Relaxed structures from a DFT study of La on Al's site in a stack of amorphous Al2O3 between TiN(001) electrodes with 5.2 more O per nm²

They can include metastable forms and reference structures, such as a clean host or a free molecule. Learned potentials proposed many of the starting structures, and made any amorphous part.

A periodic cell (Al68N65O114Ti65), relaxed in r2SCAN:
312
Lattice="10.79 0 0 0 10.79 0 0.1492 -0.0123 27.499" pbc="T T T"
Ti 8.806 4.159 0.041
N 4.304 5.508 0.045
N 5.147 1.329 0.146
N 9.297 2.191 0.146
N 6.788 3.834 0.137
N 0.159 4.63 0.128
Ti 2.307 5.05 0.065
N 8.46 6.355 0.118
Ti 10.621 6.862 0.094
Ti 8.068 8.497 0.082
N 7.617 10.47 0.133
N 0.971 0.553 0.152
N 2.666 2.995 0.15
N 1.835 7.187 0.211
N 5.926 7.957 0.163
N 10.129 8.853 0.177
N 3.486 9.605 0.195
N 8.865 4.246 2.145
N 9.702 0.111 2.196
Ti 0.98 0.54 2.232
N 3.07 0.925 2.206
Ti 5.144 1.351 2.21
N 7.208 1.759 2.196
Ti 9.289 2.148 2.223
N 0.58 2.589 2.184
Ti 2.684 2.991 2.23
N 4.722 3.416 2.219
Ti 6.757 3.813 2.212
Ti 0.169 4.625 2.201
N 2.243 5.075 2.185
Ti 4.327 5.492 2.237
N 6.375 5.908 2.155
Ti 8.427 6.331 2.193
N 10.539 6.747 2.188
N 3.895 7.563 2.235
Ti 5.91 7.976 2.204
N 8.036 8.411 2.176
N 1.41 9.247 2.217
Ti 3.48 9.635 2.226
N 5.549 10.058 2.2
Ti 7.62 10.496 2.232
Ti 1.869 7.179 2.254
Ti 10.139 8.87 2.259
Ti 9.703 0.104 4.329
N 0.989 0.514 4.331
Ti 3.072 0.921 4.347
N 5.143 1.339 4.324
Ti 7.212 1.757 4.341
N 9.29 2.172 4.325
Ti 0.578 2.592 4.344
N 2.651 3.002 4.33
N 6.796 3.832 4.327
Ti 8.872 4.254 4.314
N 0.159 4.665 4.322
Ti 2.231 5.078 4.315
N 4.31 5.489 4.34
Ti 6.384 5.901 4.323
N 8.457 6.324 4.316
Ti 10.529 6.739 4.296
N 1.818 7.154 4.346
N 5.968 7.98 4.326
Ti 8.043 8.397 4.295
N 10.118 8.819 4.348
Ti 1.402 9.227 4.336
N 3.478 9.639 4.334
Ti 5.556 10.055 4.342
N 7.631 10.475 4.333
Ti 4.728 3.414 4.36
Ti 3.891 7.568 4.371
Ti 0.98 0.494 6.436
Ti 5.147 1.325 6.424
Ti 9.309 2.153 6.435
Ti 2.637 2.998 6.427
Ti 6.808 3.834 6.45
Ti 0.153 4.683 6.425
Ti 8.482 6.356 6.426
N 10.523 6.741 6.446
Ti 5.999 7.987 6.425
Ti 3.476 9.63 6.427
Ti 7.654 10.455 6.431
N 9.71 0.093 6.46
N 3.064 0.919 6.478
N 7.224 1.747 6.475
N 0.576 2.593 6.485
N 4.723 3.411 6.494
N 8.88 4.252 6.48
N 2.224 5.077 6.482
Ti 4.3 5.496 6.463
N 6.393 5.909 6.475
Ti 1.772 7.153 6.459
N 3.896 7.564 6.498
N 8.047 8.401 6.47
Ti 10.106 8.812 6.466
N 1.397 9.223 6.47
N 5.562 10.049 6.473
N 1.023 0.513 8.485
N 5.135 1.329 8.487
N 9.313 2.174 8.482
N 2.649 2.983 8.507
N 6.812 3.813 8.5
N 4.316 5.496 8.516
N 8.445 6.351 8.508
N 1.786 7.138 8.484
N 6 7.978 8.51
N 10.09 8.812 8.531
N 3.488 9.625 8.496
N 7.644 10.465 8.535
N 0.139 4.687 8.567
Ti 3.06 0.885 8.684
Ti 7.231 1.699 8.691
Ti 0.609 2.573 8.721
Ti 4.668 3.348 8.66
Ti 8.908 4.231 8.657
Ti 6.459 5.951 8.689
Ti 3.915 7.6 8.659
Ti 5.552 10.047 8.735
Ti 2.166 5.111 8.751
Ti 1.407 9.2 8.806
Ti 9.763 0.11 8.877
Ti 8.008 8.452 8.9
Ti 10.437 6.777 8.979
O 7.167 1.927 10.484
O 4.842 3.611 10.521
O 8.643 4.126 10.548
O 2.506 5.184 10.519
O 6.291 5.598 10.494
O 3.921 7.326 10.53
O 1.567 9.009 10.509
O 5.546 9.981 10.545
O 9.997 0.178 10.553
O 3.112 0.906 10.575
O 0.597 2.624 10.61
O 10.131 6.915 10.695
Al 6.771 3.784 10.844
Al 4.416 5.553 10.796
O 7.896 8.527 10.803
Al 10.002 3.447 11.499
Al 2.634 8.115 11.564
Al 4.393 0.14 11.704
Al 2.038 1.886 11.686
Al 9.257 7.964 11.854
Al 6.838 9.636 11.965
Al 7.322 1.479 12.271
O 2.646 3.415 12.291
Al 1.865 5.032 12.267
O 3.605 9.392 12.331
Al 10.09 0.085 12.381
O 9.103 2.244 12.45
O 0.118 4.591 12.446
O 8.258 10.674 12.365
O 6.39 3.106 12.513
O 4.501 5.26 12.529
O 1.95 6.823 12.524
O 10.443 9.103 12.536
O 5.962 0.317 12.596
O 1.023 0.857 12.672
Al 4.505 3.368 12.664
O 3.973 1.505 12.828
O 6.064 8.538 13.209
O 8.636 7.775 13.521
Al 4.41 8.742 13.773
Al 9.327 2.453 14.211
O 1.881 4.975 14.239
Al 10.436 8.366 14.178
O 10.031 0.546 14.255
O 8.966 4.235 14.333
Al 10.759 4.678 14.34
O 3.825 7.184 14.346
Al 4.835 5.635 14.368
Al 1.964 6.861 14.431
O 1.489 8.624 14.447
Al 0.965 1.178 14.479
O 4.363 3.842 14.473
O 6.594 6.087 14.459
O 10.722 6.581 14.463
Al 7.129 7.915 14.518
Al 4.077 0.994 14.557
O 0.238 2.835 14.575
O 2.584 1.868 14.808
O 3.871 10.027 14.899
O 7.999 1.601 15.011
Al 2.684 3.578 14.991
Al 7.836 5.147 15.3
O 7.419 9.672 15.294
Al 8.841 10.686 15.408
O 9.906 9.11 15.706
Al 2.34 9.478 15.702
O 5.185 1.495 15.819
O 1.372 0.115 15.907
Al 6.73 2.288 15.949
O 1.604 6.782 16.229
O 6.141 7.89 16.191
O 6.967 3.972 16.268
O 10.701 4.746 16.326
O 4.474 5.633 16.346
O 8.712 6.339 16.337
Al 10.569 6.498 16.293
O 2.338 3.651 16.773
Al 6.897 9.312 16.955
O 8.893 0.121 17.236
Al 5.492 6.699 17.258
O 2.798 8.811 17.327
O 10.86 1.973 17.4
Al 0.642 3.641 17.405
Al 3.615 4.624 17.503
Al 9.847 9.252 17.506
Al 1.425 0.764 17.577
Al 5.129 1.204 17.694
O 6.805 1.902 17.693
O 5.543 10.186 17.715
O 3.3 0.887 17.817
O 10.641 7.56 17.822
Al 1.812 7.33 17.869
O 8.177 8.49 17.925
Al 8.256 6.712 18.029
O 6.75 5.789 18.132
Al 9.232 1.603 18.218
O 4.839 3.587 18.233
Al 6.788 3.788 18.169
O 0.498 10.13 18.177
O 8.694 3.345 18.383
O 2.66 5.787 18.426
Al 4.139 9.313 18.376
O 4.868 7.689 18.637
O 0.39 3.897 19.203
O 9.287 6.064 19.374
O 1.483 1.199 19.52
Al 3.278 1.108 19.619
O 5.111 1.29 19.637
Al 9.456 4.301 19.638
O 1.481 7.442 19.689
Al 10.518 7.365 19.907
O 3.582 10.051 19.931
Al 0.437 10.562 19.878
O 9.62 0.958 19.98
O 6.608 3.766 19.976
O 10.054 9.094 20.098
O 3.177 2.809 20.248
Al 4.794 3.648 20.192
Al 2.696 6.163 20.2
O 4.342 5.373 20.261
Al 5.107 6.925 20.255
O 7.363 9.981 20.328
Al 1.504 3.265 20.488
Al 6.21 0.413 20.645
O 6.586 7.225 20.957
Al 8.932 10.066 21.041
O 1.754 4.979 21.139
O 3.615 7.585 21.082
O 8.945 3.563 21.189
O 1.391 10.034 21.326
Al 2.993 9.202 21.395
Al 9.717 2.017 21.745
Al 7.019 3.44 21.656
O 10.539 6.77 21.669
O 7.007 1.547 21.865
O 0.622 2.602 21.875
Al 6.776 8.635 21.885
O 5.222 3.393 21.977
O 5.593 10.104 22.032
O 9.833 0.275 22.33
O 8.521 8.799 22.286
Al 0.894 5.681 22.461
Al 9.722 7.72 22.934
Al 0.6 10.393 22.888
Al 6.068 0.632 23.147
O 7.331 4.541 23.103
O 2.981 9.495 23.259
O 2.008 6.628 23.447
O 4.53 1.371 23.52
O 9.201 2.479 23.508
O 6.413 7.823 23.545
O 0.31 8.746 23.516
O 1.533 0.948 23.629
Al 4.455 3.378 23.568
O 2.714 3.72 23.606
O 10.913 4.554 23.63
Al 1.199 2.78 23.651
Al 9.014 4.345 23.72
O 4.765 5.306 23.785
Al 6.393 5.991 23.803
O 8.942 6.368 23.782
Al 3.162 0.356 24.039
O 7.423 10.647 23.984
Al 2.02 8.243 24.242
Al 3.179 5.663 24.41
Al 8.642 1.099 24.501
Al 6.976 9.037 24.708
O 3.547 7.331 25.341
O 4.861 3.312 25.408
O 9.807 0.257 25.507
O 0.693 2.903 25.486
Al 0.322 4.772 25.539
O 7.472 1.861 25.595
O 9.191 4.514 25.574
O 6.892 5.989 25.556
Al 8.732 6.463 25.564
O 5.636 9.731 25.611
O 3.226 0.718 25.717
O 2.11 5.124 25.724
O 8.257 8.275 25.656
O 1.649 9.177 25.676
O 10.614 6.558 25.763
Ti 4.882 3.372 27.119
Ti 3.927 7.546 27.104
Ti 9.87 0.113 27.266
Ti 7.33 1.726 27.327
Ti 0.749 2.53 27.303
Ti 3.234 0.924 27.416
Ti 6.457 5.926 27.396
Ti 1.559 9.276 27.401
Ti 5.637 9.996 27.357

A periodic cell (Al67LaN65O114Ti65), relaxed in HSE06:
312
Lattice="10.79 0 0 0 10.79 0 0.1492 -0.0123 27.499" pbc="T T T"
Ti 8.844 4.111 0.094
Ti 2.33 5.019 0.12
N 4.343 5.441 0.139
Ti 10.651 6.84 0.139
Ti 8.066 8.472 0.114
N 0.996 0.522 0.179
N 5.169 1.306 0.178
N 9.317 2.169 0.179
N 2.69 2.97 0.189
N 6.825 3.809 0.177
N 0.199 4.607 0.164
N 8.479 6.333 0.163
N 5.966 7.933 0.219
N 10.154 8.815 0.206
N 3.513 9.606 0.247
N 7.643 10.44 0.174
N 1.841 7.155 0.27
N 9.72 0.089 2.188
N 3.093 0.91 2.227
Ti 5.194 1.36 2.247
N 7.231 1.733 2.212
N 0.6 2.568 2.198
N 4.748 3.382 2.226
N 8.89 4.228 2.165
N 2.267 5.045 2.211
N 6.399 5.887 2.17
Ti 8.435 6.336 2.235
N 10.56 6.726 2.211
N 3.913 7.54 2.231
N 8.057 8.387 2.19
N 1.434 9.23 2.223
N 5.572 10.034 2.233
Ti 0.964 0.51 2.258
Ti 9.287 2.09 2.262
Ti 2.738 2.952 2.27
Ti 6.749 3.815 2.252
Ti 0.205 4.586 2.253
Ti 4.365 5.425 2.28
Ti 1.903 7.163 2.291
Ti 5.919 7.93 2.258
Ti 10.182 8.883 2.285
Ti 3.468 9.653 2.275
Ti 7.683 10.45 2.268
Ti 9.717 0.111 4.329
N 1.012 0.497 4.337
N 5.156 1.321 4.33
Ti 7.218 1.732 4.344
N 9.311 2.156 4.333
Ti 0.599 2.619 4.344
N 2.663 2.983 4.338
N 6.818 3.807 4.34
Ti 8.937 4.231 4.32
N 0.178 4.648 4.33
Ti 2.198 5.081 4.325
Ti 6.433 5.883 4.328
N 8.475 6.304 4.325
Ti 10.524 6.67 4.305
N 5.993 7.964 4.336
Ti 8.035 8.387 4.304
N 10.13 8.797 4.348
Ti 1.445 9.183 4.34
N 3.497 9.617 4.342
Ti 5.555 10.05 4.349
N 7.645 10.465 4.345
Ti 3.106 0.867 4.358
Ti 4.728 3.37 4.375
N 4.326 5.474 4.356
N 1.83 7.138 4.355
Ti 3.933 7.589 4.372
Ti 0.954 0.474 6.421
Ti 5.192 1.353 6.406
Ti 9.294 2.114 6.417
Ti 2.681 2.983 6.409
Ti 6.784 3.847 6.441
Ti 0.176 4.661 6.398
Ti 8.483 6.37 6.41
N 10.536 6.725 6.435
Ti 1.795 7.145 6.443
Ti 5.991 7.94 6.401
Ti 10.142 8.819 6.45
Ti 3.451 9.631 6.399
Ti 7.708 10.42 6.415
N 9.72 0.081 6.466
N 3.078 0.907 6.47
N 7.238 1.73 6.47
N 0.588 2.578 6.47
N 4.734 3.393 6.504
N 8.895 4.238 6.468
N 2.232 5.061 6.478
Ti 4.324 5.452 6.457
N 6.41 5.903 6.478
N 3.908 7.554 6.49
N 8.055 8.388 6.468
N 1.413 9.212 6.467
N 5.575 10.035 6.457
N 1.79 7.133 8.448
N 1.034 0.501 8.452
N 5.145 1.327 8.461
N 9.32 2.165 8.452
N 2.662 2.971 8.476
N 6.82 3.805 8.474
N 0.146 4.679 8.541
N 4.323 5.488 8.49
N 8.448 6.345 8.473
N 6.004 7.966 8.485
N 10.103 8.811 8.496
N 3.493 9.615 8.468
N 7.655 10.463 8.503
Ti 3.066 0.86 8.65
Ti 4.655 3.321 8.639
Ti 8.937 4.204 8.622
Ti 3.946 7.614 8.629
Ti 7.234 1.682 8.692
Ti 0.629 2.579 8.714
Ti 2.156 5.116 8.718
Ti 6.485 5.944 8.669
Ti 5.556 10.042 8.701
Ti 9.779 0.113 8.842
Ti 1.42 9.179 8.775
Ti 10.423 6.771 8.93
Ti 7.993 8.463 8.859
O 6.292 5.589 10.449
O 9.988 0.194 10.503
O 3.112 0.895 10.524
O 7.165 1.917 10.459
O 4.827 3.611 10.474
O 8.653 4.129 10.487
O 2.49 5.195 10.47
O 3.922 7.327 10.477
O 1.579 8.997 10.462
O 5.554 9.992 10.504
O 0.612 2.632 10.565
O 10.117 6.938 10.627
Al 4.405 5.549 10.725
O 7.884 8.555 10.741
Al 6.774 3.776 10.787
Al 10.017 3.463 11.447
Al 2.642 8.109 11.524
Al 4.393 0.131 11.655
Al 2.1 1.872 11.702
Al 9.248 8.002 11.779
Al 6.828 9.65 11.954
Al 1.855 5.052 12.232
Al 10.074 0.136 12.33
Al 7.301 1.502 12.308
O 2.642 3.442 12.25
O 3.608 9.389 12.282
O 8.239 10.699 12.336
O 9.098 2.279 12.377
O 0.112 4.609 12.403
O 6.362 3.126 12.45
O 4.476 5.284 12.462
O 1.94 6.837 12.486
O 10.424 9.146 12.465
O 5.931 0.327 12.578
O 1.012 0.887 12.646
Al 4.494 3.399 12.601
O 3.914 1.501 12.759
O 6.057 8.534 13.185
O 8.617 7.797 13.428
Al 4.403 8.759 13.734
Al 9.29 2.513 14.137
Al 10.413 8.387 14.089
O 9.991 0.645 14.171
O 1.856 5.002 14.202
O 8.939 4.284 14.288
Al 10.729 4.721 14.307
Al 4.788 5.651 14.29
O 3.795 7.211 14.31
O 4.346 3.854 14.396
O 6.531 6.099 14.43
O 10.697 6.61 14.402
Al 1.919 6.883 14.407
O 1.458 8.65 14.399
Al 4.041 1.019 14.507
Al 0.922 1.23 14.455
Al 7.154 7.887 14.493
O 0.196 2.886 14.562
O 7.843 1.657 14.741
O 2.551 1.9 14.756
Al 2.673 3.611 14.939
O 3.84 10.048 14.852
O 7.325 9.754 15.167
Al 8.759 10.762 15.237
Al 7.809 5.192 15.278
O 9.835 9.209 15.536
Al 2.301 9.505 15.651
O 5.127 1.552 15.778
O 1.342 0.149 15.883
Al 6.702 2.303 15.878
O 6.998 3.97 16.245
O 8.594 6.495 16.179
Al 10.426 6.564 16.241
O 1.522 6.812 16.189
O 6.149 7.915 16.217
O 4.369 5.617 16.255
O 10.623 4.811 16.351
O 2.322 3.691 16.707
Al 6.743 9.483 16.791
O 9.046 0.429 16.947
Al 5.355 6.699 17.157
O 2.725 8.837 17.292
Al 9.848 9.436 17.3
O 0.164 2.065 17.43
Al 0.668 3.736 17.395
Al 3.607 4.6 17.476
Al 1.417 0.804 17.561
O 6.774 1.918 17.632
O 5.414 10.277 17.631
Al 5.047 1.351 17.684
O 10.528 7.67 17.708
O 3.238 0.926 17.841
Al 1.698 7.353 17.817
O 8.138 9.104 17.791
Al 6.746 3.756 18.143
O 6.381 5.63 18.125
Al 9.319 1.675 18.164
O 4.747 3.43 18.192
O 0.441 10.197 18.164
Al 4.069 9.362 18.322
O 8.714 3.382 18.433
O 2.632 5.788 18.375
La 8.038 7.068 18.583
O 4.836 7.738 18.579
O 0.465 3.85 19.229
Al 3.26 1.092 19.645
O 1.472 1.183 19.608
O 1.498 7.448 19.648
O 5.098 1.257 19.656
Al 9.568 4.222 19.725
O 9.625 5.97 19.805
O 3.553 10.036 19.923
Al 0.401 10.558 19.873
O 9.603 0.904 19.952
O 6.567 3.718 19.973
Al 2.665 6.12 20.148
Al 4.775 3.615 20.221
O 4.314 5.348 20.217
Al 5.039 6.92 20.175
Al 10.676 7.341 20.248
O 10.055 9.014 20.17
O 3.184 2.772 20.317
O 7.348 9.916 20.404
Al 1.514 3.213 20.541
Al 6.192 0.376 20.657
O 6.576 7.293 20.774
O 3.597 7.561 21.067
Al 8.935 10.025 21.068
O 8.902 3.481 21.213
O 1.76 4.982 21.175
O 1.356 9.974 21.328
Al 2.983 9.187 21.382
Al 7.006 3.402 21.664
Al 9.685 1.986 21.788
O 6.977 1.508 21.878
O 0.576 2.584 21.91
Al 6.771 8.611 21.883
O 5.221 3.412 22.016
O 10.789 6.86 21.964
O 5.567 10.06 22.05
O 9.803 0.252 22.327
O 8.528 8.713 22.297
Al 1.09 5.63 22.634
Al 0.583 10.424 22.867
O 7.354 4.511 23.127
Al 9.724 7.712 23.082
Al 6.056 0.592 23.162
O 2.942 9.505 23.255
O 4.534 1.343 23.545
O 2.672 3.604 23.548
O 6.425 7.761 23.524
O 9.207 2.442 23.567
Al 4.405 3.386 23.594
O 2.131 6.684 23.628
O 0.241 8.847 23.619
O 1.505 0.923 23.659
Al 1.165 2.743 23.692
O 0.151 4.536 23.704
Al 9.03 4.314 23.786
O 8.927 6.33 23.848
O 4.771 5.29 23.85
Al 6.426 5.929 23.879
O 7.42 10.607 23.993
Al 3.15 0.368 24.064
Al 1.882 8.345 24.196
Al 8.62 1.067 24.566
Al 3.349 5.871 24.663
Al 6.97 8.985 24.725
O 4.831 3.298 25.456
O 9.794 0.235 25.565
O 0.721 2.883 25.55
O 9.215 4.483 25.635
Al 0.374 4.749 25.597
O 6.907 5.946 25.621
Al 8.745 6.413 25.636
O 3.863 7.299 25.601
O 7.463 1.82 25.658
O 8.255 8.234 25.686
O 1.736 9.083 25.738
O 5.689 9.708 25.674
O 3.226 0.689 25.75
O 2.185 5.112 25.769
O 10.633 6.529 25.81
Ti 4.895 3.339 27.153
Ti 9.893 0.095 27.31
Ti 4.026 7.535 27.337
Ti 3.258 0.886 27.442
Ti 7.35 1.693 27.383
Ti 0.784 2.514 27.358
Ti 5.669 9.983 27.404
Ti 6.493 5.883 27.462
Ti 1.609 9.239 27.45

A periodic cell (Al68N65O114Ti65), relaxed in HSE06:
312
Lattice="10.79 0 0 0 10.79 0 0.1492 -0.0123 27.499" pbc="T T T"
Ti 8.812 4.138 0.082
Ti 2.301 5.047 0.095
N 4.306 5.496 0.082
Ti 10.628 6.846 0.135
Ti 8.079 8.504 0.11
N 0.973 0.551 0.176
N 5.148 1.325 0.175
N 9.296 2.192 0.173
N 2.668 2.992 0.179
N 6.801 3.834 0.169
N 0.164 4.627 0.163
N 8.453 6.358 0.156
N 1.823 7.18 0.246
N 5.922 7.945 0.195
N 10.126 8.839 0.21
N 3.479 9.611 0.222
N 7.623 10.459 0.169
N 9.7 0.109 2.188
N 3.072 0.927 2.22
Ti 5.172 1.375 2.235
N 7.209 1.752 2.208
N 0.579 2.589 2.197
N 4.724 3.405 2.214
Ti 6.727 3.841 2.237
N 8.865 4.248 2.159
Ti 0.176 4.605 2.247
N 2.244 5.066 2.201
N 6.372 5.91 2.158
Ti 8.403 6.354 2.227
N 10.539 6.743 2.208
N 3.887 7.559 2.237
Ti 5.878 7.94 2.236
N 8.035 8.406 2.188
N 1.413 9.247 2.219
N 5.548 10.049 2.223
Ti 0.944 0.529 2.255
Ti 9.267 2.111 2.258
Ti 2.714 2.975 2.26
Ti 4.343 5.46 2.27
Ti 1.893 7.182 2.284
Ti 10.168 8.902 2.286
Ti 3.439 9.657 2.258
Ti 7.664 10.468 2.264
Ti 9.697 0.124 4.328
N 0.995 0.512 4.335
N 5.137 1.335 4.322
Ti 7.194 1.743 4.343
N 9.293 2.17 4.329
Ti 0.587 2.636 4.344
N 2.646 2.999 4.331
N 6.799 3.822 4.332
Ti 8.919 4.247 4.316
N 0.16 4.662 4.327
Ti 2.179 5.095 4.321
N 4.306 5.489 4.343
Ti 6.413 5.9 4.324
N 8.457 6.319 4.32
Ti 10.509 6.684 4.301
N 1.813 7.152 4.349
N 5.973 7.978 4.326
Ti 8.017 8.403 4.301
N 10.112 8.812 4.348
Ti 1.423 9.196 4.337
N 3.478 9.63 4.334
Ti 5.54 10.062 4.342
N 7.628 10.478 4.34
Ti 3.094 0.883 4.353
Ti 4.707 3.386 4.367
Ti 3.912 7.603 4.374
Ti 0.94 0.479 6.421
Ti 5.174 1.363 6.401
Ti 9.284 2.124 6.413
Ti 2.666 2.992 6.405
Ti 6.774 3.863 6.438
Ti 0.159 4.676 6.396
Ti 8.466 6.379 6.408
N 10.523 6.734 6.434
Ti 1.785 7.156 6.442
Ti 5.973 7.946 6.4
Ti 3.436 9.641 6.399
Ti 7.697 10.425 6.41
N 9.706 0.089 6.467
N 3.064 0.917 6.47
N 7.224 1.74 6.468
N 0.575 2.588 6.474
N 4.721 3.403 6.498
N 8.883 4.249 6.469
N 2.218 5.07 6.476
Ti 4.315 5.462 6.452
N 6.397 5.914 6.476
N 3.894 7.564 6.492
N 8.041 8.396 6.468
Ti 10.131 8.828 6.451
N 1.4 9.221 6.47
N 5.559 10.044 6.452
N 1.025 0.507 8.457
N 5.133 1.333 8.457
N 9.312 2.169 8.452
N 2.652 2.979 8.479
N 6.813 3.817 8.469
N 0.137 4.686 8.546
N 4.314 5.491 8.485
N 8.44 6.351 8.479
N 1.782 7.137 8.453
N 5.994 7.971 8.484
N 10.094 8.814 8.504
N 3.481 9.621 8.469
N 7.647 10.467 8.507
Ti 4.645 3.332 8.636
Ti 8.93 4.209 8.627
Ti 3.936 7.612 8.633
Ti 3.057 0.868 8.652
Ti 7.226 1.683 8.655
Ti 0.616 2.588 8.697
Ti 2.149 5.119 8.724
Ti 6.475 5.948 8.669
Ti 5.544 10.045 8.697
Ti 1.414 9.181 8.783
Ti 9.775 0.115 8.858
Ti 10.413 6.774 8.944
Ti 7.985 8.466 8.863
O 7.17 1.926 10.433
O 9.997 0.178 10.521
O 3.107 0.906 10.54
O 4.835 3.61 10.471
O 8.653 4.115 10.503
O 2.494 5.182 10.48
O 6.29 5.591 10.453
O 3.921 7.315 10.487
O 1.577 8.988 10.471
O 5.536 9.978 10.498
O 0.597 2.625 10.574
O 10.113 6.933 10.646
Al 6.767 3.776 10.785
Al 4.409 5.538 10.752
O 7.888 8.537 10.762
Al 10.003 3.442 11.473
Al 2.643 8.098 11.53
Al 4.386 0.134 11.667
Al 2.042 1.881 11.666
Al 9.25 7.983 11.818
Al 6.83 9.643 11.928
Al 7.315 1.482 12.22
Al 1.868 5.025 12.241
O 2.653 3.413 12.257
O 3.608 9.379 12.295
O 8.25 10.681 12.329
Al 10.08 0.094 12.36
O 9.092 2.249 12.426
O 0.121 4.58 12.425
O 5.957 0.324 12.539
O 6.379 3.102 12.454
O 4.501 5.255 12.49
O 1.956 6.814 12.499
O 10.436 9.112 12.513
Al 4.504 3.369 12.637
O 1.009 0.871 12.653
O 3.958 1.492 12.805
O 6.065 8.554 13.192
O 8.636 7.781 13.489
Al 4.405 8.742 13.744
O 10.019 0.552 14.234
Al 9.312 2.455 14.191
O 1.88 4.97 14.217
Al 10.426 8.365 14.153
O 8.963 4.237 14.321
Al 10.758 4.669 14.321
Al 4.84 5.64 14.337
O 3.826 7.181 14.317
O 4.368 3.85 14.444
O 6.599 6.088 14.436
O 10.723 6.577 14.443
Al 1.959 6.858 14.406
O 1.482 8.619 14.425
Al 4.058 0.992 14.535
Al 0.954 1.186 14.464
Al 7.133 7.919 14.494
O 0.22 2.833 14.56
O 2.574 1.882 14.787
O 3.856 10.022 14.868
O 7.992 1.608 15.006
Al 2.696 3.589 14.981
Al 7.835 5.147 15.291
O 7.421 9.67 15.288
Al 8.834 10.697 15.396
O 9.902 9.12 15.679
Al 2.333 9.469 15.683
O 5.178 1.481 15.792
O 1.38 0.117 15.892
Al 6.716 2.293 15.941
O 1.607 6.788 16.21
O 6.16 7.873 16.178
O 6.969 3.974 16.264
O 10.714 4.742 16.32
O 4.486 5.641 16.332
O 8.723 6.334 16.319
Al 10.577 6.491 16.269
O 2.355 3.666 16.76
Al 6.901 9.293 16.939
O 8.903 0.135 17.224
Al 5.515 6.688 17.254
O 2.789 8.814 17.319
O 0.105 1.975 17.399
Al 0.664 3.646 17.402
Al 3.618 4.651 17.495
Al 9.848 9.249 17.475
Al 1.437 0.746 17.573
Al 5.131 1.161 17.67
O 6.756 1.918 17.678
O 5.545 10.16 17.7
O 3.311 0.877 17.805
O 10.632 7.556 17.792
Al 1.795 7.332 17.855
O 8.187 8.491 17.914
Al 8.287 6.71 18.013
O 6.78 5.791 18.127
Al 9.293 1.589 18.225
Al 6.773 3.78 18.173
O 0.484 10.124 18.169
O 4.836 3.649 18.262
O 8.695 3.307 18.394
O 2.656 5.8 18.42
Al 4.134 9.301 18.37
O 4.87 7.68 18.63
O 0.397 3.887 19.209
O 9.302 6.053 19.375
O 1.502 1.171 19.504
Al 3.289 1.111 19.606
O 5.116 1.273 19.624
Al 9.454 4.281 19.636
O 1.46 7.434 19.674
Al 10.512 7.356 19.935
O 3.587 10.049 19.926
Al 0.444 10.551 19.874
O 9.646 0.94 19.983
O 6.603 3.772 19.989
O 10.064 9.085 20.121
Al 4.787 3.679 20.201
Al 2.683 6.178 20.194
O 3.178 2.809 20.252
O 4.326 5.397 20.286
Al 5.089 6.948 20.265
O 7.369 9.991 20.374
Al 1.513 3.288 20.508
Al 6.207 0.422 20.66
O 6.552 7.255 20.989
O 3.589 7.604 21.078
Al 8.949 10.068 21.058
O 8.943 3.55 21.192
O 1.752 4.997 21.153
O 1.4 10.043 21.332
Al 3 9.225 21.402
Al 7.016 3.449 21.669
O 10.549 6.769 21.701
Al 9.727 2.026 21.771
O 6.989 1.559 21.881
O 0.629 2.619 21.894
Al 6.783 8.657 21.91
O 5.218 3.419 21.998
O 5.582 10.117 22.049
O 9.843 0.285 22.341
O 8.531 8.803 22.308
Al 0.912 5.685 22.497
Al 0.614 10.407 22.89
Al 9.727 7.723 22.958
O 7.342 4.557 23.121
Al 6.063 0.643 23.158
O 2.969 9.515 23.279
O 9.196 2.484 23.535
O 2.016 6.638 23.495
O 0.314 8.762 23.527
O 1.533 0.963 23.648
O 4.534 1.386 23.554
Al 4.454 3.4 23.594
O 2.714 3.732 23.635
O 6.429 7.836 23.578
Al 1.2 2.795 23.681
O 10.916 4.558 23.665
Al 9.014 4.352 23.762
O 4.771 5.316 23.831
Al 6.402 6.003 23.837
O 8.953 6.377 23.824
O 7.413 10.661 24.008
Al 3.161 0.377 24.066
Al 2.002 8.265 24.256
Al 8.633 1.111 24.542
Al 3.193 5.69 24.47
Al 6.982 9.049 24.745
O 3.569 7.325 25.411
O 0.698 2.909 25.53
O 4.849 3.322 25.456
O 9.79 0.268 25.555
O 9.193 4.515 25.615
Al 0.323 4.773 25.575
O 6.895 5.992 25.594
Al 8.736 6.463 25.605
O 3.221 0.717 25.75
O 7.475 1.857 25.651
O 8.255 8.278 25.702
O 1.642 9.156 25.713
O 5.662 9.732 25.676
O 2.114 5.127 25.766
O 10.613 6.554 25.815
Ti 4.88 3.369 27.151
Ti 3.924 7.536 27.163
Ti 9.87 0.129 27.3
Ti 0.755 2.541 27.342
Ti 3.234 0.914 27.439
Ti 7.331 1.711 27.369
Ti 6.458 5.94 27.421
Ti 1.563 9.271 27.426
Ti 5.633 9.982 27.409
